Relaxed structures: Fm-3m Ir(110) on P41212 Ti5Si4(101)

9 cells of Ir(110) on 1 of Ti5Si4(101), with [1-11] along [010]; the film is strained by +0.6% and −1.6% in the plane and +0.5% along its normal. The learned potential PET-MAD placed the film on the substrate, for up to three pairs of terminations. DFT then relaxed up to 6 Å on each side of the interface, with the rest of the substrate held and the rest of the film rigid, and the same atoms of each slab alone.

The interface (Ir81Si32Ti40), relaxed in r2SCAN+rVV10:
153
Lattice="6.6787 0 0 0 13.8591 0 0 0 38.4" pbc="T T F"
Si 1.12 1.058 7.572
Ti 0.148 3.293 8.216
Si 4.56 11.765 8.162
Ti 3.195 2.244 8.333
Si 1.228 8.623 8.583
Ti 5.639 0.167 8.694
Ti 2.4 13.044 8.859
Ti 0.874 6.043 8.981
Ti 5.518 8.002 9.191
Ti 0.031 10.812 9.261
Ti 3.32 9.952 9.408
Si 3.018 7.373 9.606
Si 2.105 3.982 9.734
Ti 4.515 5.131 9.661
Si 5.223 2.482 9.911
Ti 1.149 1.584 10.19
Si 3.61 0.764 10.361
Si 0.366 13.016 10.53
Ti 4.5 12.253 10.75
Si 2.013 11.335 10.949
Si 6.374 6.437 11.076
Si 5.272 9.823 11.051
Ti 0.054 3.893 11.281
Ti 1.02 8.681 11.334
Ti 2.206 5.833 11.586
Ti 5.685 0.795 11.847
Ti 4.293 7.644 11.838
Ti 3.308 2.953 11.885
Si 4.734 5.101 12.26
Ti 2.297 13.638 12.422
Ti 6.66 11.434 12.487
Si 0.937 1.951 12.814
Ti 3.362 10.48 12.978
Si 4.669 12.774 13.242
Si 5.728 9.156 13.318
Si 1.33 4.238 13.435
Si 2.388 7.855 13.359
Ti 0.059 6.563 13.686
Si 4.3 1.189 13.915
Ti 5.663 3.376 14.231
Ti 3.311 5.591 14.185
Si 1.376 11.917 14.442
Ti 6.653 0.204 14.823
Ti 2.368 2.371 14.813
Ti 0.962 9.345 14.792
Ti 5.516 11.176 15.091
Ti 3.391 13.082 15.433
Ti 4.405 8.318 15.535
Si 5.38 5.676 15.624
Si 2.967 10.532 15.588
Si 1.99 7.203 15.659
Ti 1.221 4.803 15.982
Si 3.768 3.973 16.066
Si 0.291 2.402 16.26
Ti 4.529 1.606 16.624
Si 1.924 0.735 16.698
Si 6.361 9.614 16.899
Si 5.373 13.046 16.936
Ti 6.606 7.087 17.238
Ti 1.084 11.87 17.153
Ti 3.486 6.089 17.472
Ti 4.142 10.829 17.649
Ti 5.838 4.13 17.657
Ti 2.125 8.867 17.672
Ti 2.259 3.128 17.963
Si 4.55 8.191 18.433
Ti 0.214 1.121 18.585
Ti 3.053 13.471 18.656
Si 1.168 5.467 18.86
Si 4.698 2.653 19.157
Si 0.582 10.292 19.175
Si 5.345 12.137 19.23
Ir 0.287 7.862 19.522
Ir 2.844 6.851 19.821
Ir 2.734 11.124 19.755
Ir 4.919 5.09 19.892
Ir 0.731 12.858 19.937
Ir 0.502 3.483 19.994
Ir 2.666 1.88 20.087
Ir 5.064 9.781 20.069
Ir 4.964 0.444 20.158
Ir 2.752 4.339 21.382
Ir 0.492 5.883 21.363
Ir 4.949 7.395 21.412
Ir 0.527 1.22 21.47
Ir 4.957 2.814 21.512
Ir 2.769 8.948 21.463
Ir 0.547 10.472 21.532
Ir 2.739 13.503 21.499
Ir 4.921 12.005 21.572
Ir 2.719 6.633 22.725
Ir 4.972 0.488 22.83
Ir 2.722 2.012 22.798
Ir 0.513 3.566 22.758
Ir 4.971 5.114 22.759
Ir 0.523 8.155 22.777
Ir 4.982 9.7 22.811
Ir 2.727 11.23 22.828
Ir 0.519 12.783 22.812
Ir 2.741 4.33 24.134
Ir 0.516 1.245 24.184
Ir 4.964 2.792 24.206
Ir 0.519 5.858 24.151
Ir 4.966 7.388 24.154
Ir 2.747 8.923 24.155
Ir 0.511 10.463 24.209
Ir 4.972 12.018 24.223
Ir 2.741 13.567 24.201
Ir 4.967 0.468 25.542
Ir 2.741 2.008 25.542
Ir 0.515 3.548 25.542
Ir 4.967 5.088 25.542
Ir 2.741 6.628 25.542
Ir 0.515 8.168 25.542
Ir 4.967 9.708 25.542
Ir 2.741 11.247 25.542
Ir 0.515 12.787 25.542
Ir 0.513 1.238 26.863
Ir 4.966 2.778 26.863
Ir 2.74 4.318 26.863
Ir 0.513 5.858 26.863
Ir 4.966 7.398 26.863
Ir 2.74 8.938 26.863
Ir 0.513 10.477 26.863
Ir 4.966 12.017 26.863
Ir 2.74 13.557 26.863
Ir 4.968 0.468 28.246
Ir 2.741 2.008 28.246
Ir 0.515 3.548 28.246
Ir 4.968 5.088 28.246
Ir 2.741 6.628 28.246
Ir 0.515 8.168 28.246
Ir 4.968 9.708 28.246
Ir 2.741 11.247 28.246
Ir 0.515 12.787 28.246
Ir 0.517 1.238 29.647
Ir 4.97 2.778 29.647
Ir 2.743 4.318 29.647
Ir 0.517 5.858 29.647
Ir 4.97 7.397 29.647
Ir 2.743 8.937 29.647
Ir 0.517 10.477 29.647
Ir 4.97 12.017 29.647
Ir 2.743 13.557 29.647
Ir 4.972 0.467 30.857
Ir 2.745 2.007 30.857
Ir 0.519 3.546 30.857
Ir 4.972 5.086 30.857
Ir 2.745 6.626 30.857
Ir 0.519 8.166 30.857
Ir 4.972 9.706 30.857
Ir 2.745 11.246 30.857
Ir 0.519 12.786 30.857

The strained slab of Fm-3m Ir(110) alone (Ir81), relaxed in r2SCAN+rVV10:
81
Lattice="6.6787 0 0 0 13.8591 0 0 0 24" pbc="T T F"
Ir 4.928 0.454 6.682
Ir 2.702 1.994 6.682
Ir 0.476 3.534 6.682
Ir 4.928 5.073 6.682
Ir 2.702 6.613 6.682
Ir 0.476 8.153 6.682
Ir 4.928 9.693 6.682
Ir 2.702 11.233 6.682
Ir 0.476 12.773 6.682
Ir 0.476 1.223 7.892
Ir 4.929 2.763 7.892
Ir 2.703 4.303 7.892
Ir 0.476 5.843 7.892
Ir 4.929 7.383 7.892
Ir 2.703 8.923 7.892
Ir 0.476 10.463 7.892
Ir 4.929 12.002 7.892
Ir 2.703 13.542 7.892
Ir 4.929 0.453 9.291
Ir 2.702 1.993 9.291
Ir 0.476 3.533 9.291
Ir 4.929 5.073 9.291
Ir 2.702 6.613 9.291
Ir 0.476 8.153 9.291
Ir 4.929 9.693 9.291
Ir 2.703 11.233 9.291
Ir 0.476 12.773 9.291
Ir 0.476 1.224 10.662
Ir 4.928 2.764 10.662
Ir 2.702 4.304 10.662
Ir 0.476 5.844 10.662
Ir 4.928 7.383 10.662
Ir 2.702 8.923 10.662
Ir 0.476 10.463 10.662
Ir 4.928 12.003 10.663
Ir 2.702 13.543 10.663
Ir 4.928 0.454 12.008
Ir 2.702 1.994 12.008
Ir 0.476 3.534 12.008
Ir 4.928 5.074 12.008
Ir 2.702 6.613 12.008
Ir 0.476 8.153 12.008
Ir 4.928 9.693 12.008
Ir 2.702 11.233 12.008
Ir 0.476 12.773 12.008
Ir 0.475 1.224 13.329
Ir 4.927 2.764 13.329
Ir 2.701 4.304 13.329
Ir 0.475 5.843 13.329
Ir 4.927 7.383 13.329
Ir 2.701 8.923 13.329
Ir 0.475 10.463 13.329
Ir 4.927 12.003 13.329
Ir 2.701 13.543 13.329
Ir 4.929 0.454 14.712
Ir 2.703 1.994 14.712
Ir 0.476 3.534 14.712
Ir 4.929 5.074 14.712
Ir 2.703 6.613 14.712
Ir 0.476 8.153 14.712
Ir 4.929 9.693 14.712
Ir 2.703 11.233 14.712
Ir 0.476 12.773 14.712
Ir 0.478 1.224 16.113
Ir 4.931 2.764 16.113
Ir 2.704 4.303 16.113
Ir 0.478 5.843 16.113
Ir 4.931 7.383 16.113
Ir 2.704 8.923 16.113
Ir 0.478 10.463 16.113
Ir 4.931 12.003 16.113
Ir 2.704 13.543 16.113
Ir 4.933 0.452 17.322
Ir 2.707 1.992 17.322
Ir 0.48 3.532 17.322
Ir 4.933 5.072 17.322
Ir 2.707 6.612 17.322
Ir 0.48 8.152 17.322
Ir 4.933 9.692 17.322
Ir 2.707 11.232 17.322
Ir 0.48 12.772 17.322

The interface (Ir81Si32Ti40), relaxed in r2SCAN+rVV10:
153
Lattice="6.6787 0 0 0 13.8591 0 0 0 36" pbc="T T F"
Si 1.114 4.258 6.56
Si 2.618 7.827 6.609
Si 5.596 8.911 6.559
Ti 0.228 6.625 7.013
Si 4.546 1.144 7.103
Ti 3.203 5.47 7.234
Ti 5.66 3.372 7.64
Si 1.224 11.908 7.59
Ti 2.386 2.408 7.82
Ti 0.99 9.323 7.852
Ti 5.5 11.181 8.039
Ti 0.006 0.195 8.209
Ti 3.32 13.191 8.347
Ti 4.349 8.358 8.61
Si 2.989 10.679 8.68
Si 5.264 5.718 8.787
Si 2.041 7.149 8.801
Ti 1.142 4.79 9.148
Si 3.617 3.998 9.3
Si 0.362 2.38 9.494
Ti 4.498 1.616 9.7
Si 2.007 0.698 9.902
Si 6.375 9.644 9.996
Si 5.266 13.024 9.984
Ti 0.011 7.093 10.278
Ti 1.014 11.9 10.313
Ti 2.188 9.058 10.564
Ti 5.675 4.03 10.787
Ti 4.312 10.855 10.82
Ti 3.319 6.163 10.857
Si 4.728 8.324 11.221
Ti 6.654 0.788 11.442
Ti 2.302 2.998 11.37
Si 0.937 5.164 11.771
Ti 3.357 13.703 11.932
Si 4.669 2.134 12.197
Si 1.344 7.491 12.338
Si 5.728 12.375 12.273
Si 2.384 11.209 12.374
Ti 0.054 9.808 12.592
Si 4.302 4.391 12.839
Ti 5.647 6.622 13.08
Ti 3.28 8.896 13.092
Si 1.412 1.228 13.442
Ti 6.622 3.386 13.704
Ti 2.367 5.583 13.667
Ti 0.865 12.604 13.991
Ti 5.553 0.534 14.186
Ti 3.476 2.415 14.446
Ti 4.461 11.526 14.441
Si 5.367 8.953 14.503
Si 1.969 10.487 14.637
Si 3.051 13.747 14.725
Si 3.759 7.187 14.841
Ti 1.196 8.034 14.819
Si 0.246 5.623 15.051
Si 1.833 3.939 15.455
Ti 4.499 4.82 15.479
Ti 1.089 1.128 16.126
Si 5.532 2.575 16.12
Ti 6.647 10.236 16.22
Ti 3.405 9.219 16.258
Ti 5.753 7.314 16.42
Si 6.275 12.78 16.361
Ti 2.22 6.27 16.652
Ti 4.264 0.585 16.871
Ti 2.232 12.225 17.043
Ti 0.131 4.48 17.389
Ti 2.734 2.912 17.477
Si 1.165 8.398 17.466
Si 4.58 10.829 17.668
Si 4.495 5.867 17.869
Ir 0.122 2.057 18.398
Ir 0.172 11.447 18.475
Ir 2.344 0.579 18.607
Ir 4.674 3.609 18.623
Ir 4.634 8.319 18.558
Ir 2.428 9.935 18.627
Ir 4.636 12.926 18.7
Ir 2.376 5.138 18.845
Ir 0.187 6.701 18.754
Ir 0.163 9.094 20.045
Ir 2.363 12.16 20.02
Ir 0.16 13.68 20.048
Ir 4.601 1.351 20.054
Ir 2.316 2.851 20.081
Ir 0.193 4.404 20.113
Ir 2.416 7.545 20.075
Ir 4.601 10.575 20.126
Ir 4.641 5.985 20.186
Ir 2.379 0.585 21.393
Ir 0.141 2.107 21.401
Ir 4.607 3.651 21.422
Ir 0.171 6.759 21.435
Ir 4.621 8.294 21.429
Ir 2.383 9.848 21.41
Ir 0.166 11.377 21.383
Ir 4.603 12.905 21.419
Ir 2.387 5.202 21.476
Ir 4.604 1.354 22.78
Ir 2.381 2.891 22.83
Ir 0.154 4.434 22.831
Ir 4.605 5.979 22.846
Ir 2.389 7.528 22.789
Ir 0.172 9.069 22.78
Ir 4.613 10.604 22.819
Ir 2.384 12.14 22.804
Ir 0.156 13.672 22.78
Ir 2.385 0.588 24.169
Ir 0.159 2.128 24.169
Ir 4.611 3.668 24.169
Ir 2.385 5.208 24.169
Ir 0.159 6.748 24.169
Ir 4.611 8.288 24.169
Ir 2.385 9.828 24.169
Ir 0.159 11.368 24.169
Ir 4.611 12.908 24.169
Ir 4.61 1.358 25.49
Ir 2.384 2.898 25.49
Ir 0.157 4.438 25.49
Ir 4.61 5.978 25.49
Ir 2.384 7.518 25.49
Ir 0.157 9.058 25.49
Ir 4.61 10.598 25.49
Ir 2.384 12.138 25.49
Ir 0.157 13.678 25.49
Ir 2.385 0.589 26.873
Ir 0.159 2.128 26.873
Ir 4.612 3.668 26.873
Ir 2.385 5.208 26.873
Ir 0.159 6.748 26.873
Ir 4.612 8.288 26.873
Ir 2.385 9.828 26.873
Ir 0.159 11.368 26.873
Ir 4.612 12.908 26.873
Ir 4.613 1.358 28.274
Ir 2.387 2.898 28.274
Ir 0.161 4.438 28.274
Ir 4.613 5.978 28.274
Ir 2.387 7.518 28.274
Ir 0.161 9.058 28.274
Ir 4.613 10.598 28.274
Ir 2.387 12.137 28.274
Ir 0.161 13.677 28.274
Ir 2.389 0.587 29.483
Ir 0.163 2.127 29.483
Ir 4.615 3.667 29.483
Ir 2.389 5.207 29.483
Ir 0.163 6.746 29.483
Ir 4.615 8.287 29.483
Ir 2.389 9.826 29.483
Ir 0.163 11.366 29.483
Ir 4.615 12.906 29.483

The interface (Ir81Si32Ti40), relaxed in r2SCAN+rVV10:
153
Lattice="6.6787 0 0 0 13.8591 0 0 0 38.4" pbc="T T F"
Si 1.138 4.2 7.663
Si 2.542 7.801 7.701
Si 4.566 1.106 8.219
Ti 0.321 6.521 8.171
Ti 3.208 5.46 8.346
Ti 5.665 3.349 8.75
Si 1.218 11.858 8.657
Ti 2.406 2.374 8.938
Ti 0.951 9.276 9.026
Ti 5.502 11.253 9.246
Ti 0.031 0.172 9.334
Ti 3.312 13.178 9.472
Ti 4.401 8.359 9.649
Si 3.001 10.642 9.729
Si 5.266 5.71 9.879
Si 2.084 7.143 9.928
Ti 1.156 4.778 10.257
Si 3.629 3.985 10.406
Si 0.371 2.37 10.605
Ti 4.504 1.612 10.811
Si 2.013 0.69 11.025
Si 6.355 9.643 11.098
Si 5.264 13.045 11.117
Ti 0.021 7.099 11.353
Ti 1.006 11.896 11.407
Ti 2.192 9.061 11.658
Ti 5.682 4.028 11.894
Ti 4.3 10.866 11.91
Ti 3.335 6.151 11.965
Si 4.716 8.325 12.297
Ti 2.303 2.999 12.477
Ti 6.656 0.789 12.555
Si 0.938 5.167 12.874
Ti 3.363 13.701 13.046
Si 4.669 2.134 13.3
Si 2.388 11.074 13.417
Si 5.728 12.375 13.376
Si 1.33 7.456 13.493
Ti 0.052 9.777 13.705
Si 4.318 4.393 13.962
Ti 5.655 6.596 14.233
Ti 3.301 8.833 14.226
Si 1.361 1.222 14.542
Ti 2.394 5.575 14.826
Ti 6.67 3.401 14.86
Ti 0.859 12.54 15.053
Ti 5.517 0.483 15.205
Ti 3.413 2.397 15.489
Ti 4.479 11.518 15.533
Si 5.392 8.917 15.638
Si 2.967 13.698 15.636
Si 2.024 10.467 15.766
Si 3.794 7.18 16.043
Ti 1.247 8.034 16.005
Si 0.312 5.616 16.228
Ti 4.55 4.823 16.631
Si 1.937 3.938 16.694
Si 5.41 2.438 16.985
Ti 1.126 1.236 17.263
Ti 6.63 10.258 17.297
Ti 3.49 9.249 17.454
Si 6.334 12.806 17.456
Ti 4.12 0.338 17.648
Ti 5.855 7.322 17.617
Ti 2.282 6.302 17.906
Ti 2.226 12.2 18.229
Ti 0.212 4.403 18.543
Ti 3.137 2.811 18.634
Si 1.203 8.565 18.733
Si 4.691 10.876 18.885
Si 4.676 5.891 19.121
Si 5.594 1.376 19.198
Ir 0.366 11.307 19.59
Ir 2.574 0.481 19.662
Ir 4.902 8.337 19.798
Ir 4.94 13.008 19.844
Ir 0.788 2.36 19.896
Ir 2.694 9.931 19.907
Ir 0.452 6.695 19.961
Ir 4.967 3.656 20.064
Ir 2.646 5.111 20.052
Ir 2.699 7.559 21.331
Ir 0.442 9.108 21.305
Ir 2.667 12.189 21.294
Ir 0.463 13.701 21.299
Ir 0.503 4.477 21.446
Ir 4.89 10.638 21.356
Ir 4.851 1.37 21.463
Ir 2.721 2.901 21.483
Ir 4.926 6.031 21.457
Ir 0.457 11.412 22.64
Ir 2.658 0.586 22.7
Ir 0.464 2.139 22.703
Ir 0.463 6.812 22.702
Ir 4.919 8.347 22.688
Ir 2.67 9.871 22.673
Ir 4.91 12.93 22.697
Ir 4.938 3.705 22.753
Ir 2.688 5.252 22.752
Ir 4.919 1.379 24.122
Ir 2.688 2.925 24.126
Ir 0.466 4.476 24.11
Ir 4.912 6.023 24.132
Ir 2.688 7.565 24.067
Ir 0.467 9.114 24.063
Ir 4.909 10.631 24.092
Ir 2.683 12.159 24.073
Ir 0.456 13.694 24.058
Ir 2.688 0.622 25.456
Ir 0.461 2.162 25.456
Ir 4.914 3.702 25.456
Ir 2.688 5.242 25.456
Ir 0.461 6.782 25.456
Ir 4.914 8.322 25.456
Ir 2.688 9.861 25.456
Ir 0.461 11.401 25.456
Ir 4.914 12.941 25.456
Ir 4.912 1.392 26.777
Ir 2.686 2.932 26.777
Ir 0.46 4.472 26.777
Ir 4.912 6.012 26.777
Ir 2.686 7.551 26.777
Ir 0.46 9.091 26.777
Ir 4.912 10.631 26.777
Ir 2.686 12.171 26.777
Ir 0.46 13.711 26.777
Ir 2.688 0.622 28.16
Ir 0.462 2.162 28.16
Ir 4.914 3.702 28.16
Ir 2.688 5.242 28.16
Ir 0.462 6.782 28.16
Ir 4.914 8.322 28.16
Ir 2.688 9.861 28.16
Ir 0.462 11.401 28.16
Ir 4.914 12.941 28.16
Ir 4.916 1.392 29.561
Ir 2.69 2.932 29.561
Ir 0.464 4.471 29.561
Ir 4.916 6.011 29.561
Ir 2.69 7.551 29.561
Ir 0.464 9.091 29.561
Ir 4.916 10.631 29.561
Ir 2.69 12.171 29.561
Ir 0.464 13.711 29.561
Ir 2.692 0.62 30.771
Ir 0.466 2.16 30.771
Ir 4.918 3.7 30.771
Ir 2.692 5.24 30.771
Ir 0.466 6.78 30.771
Ir 4.918 8.32 30.771
Ir 2.692 9.86 30.771
Ir 0.466 11.4 30.771
Ir 4.918 12.94 30.771
